Relaxed crystal structures

CsRb2Au3P2 (R-3m), relaxed in r2SCAN+rVV10:
{"group": "R-3m", "cell": {"a": 6.293, "c": 20.192}, "sites": [["Cs", "3a", 0, 0, 0], ["Rb", "6c", 0, 0, 0.4122], ["Au", "9d", 0.5, 0, 0.5], ["P", "6c", 0, 0, 0.2442]]}

Ba3PH3 (Pm-3m), relaxed in r2SCAN+rVV10:
{"group": "Pm-3m", "cell": {"a": 6.148}, "sites": [["P", "1a", 0, 0, 0], ["Ba", "3d", 0.5, 0, 0], ["H", "3c", 0, 0.5, 0.5]]}
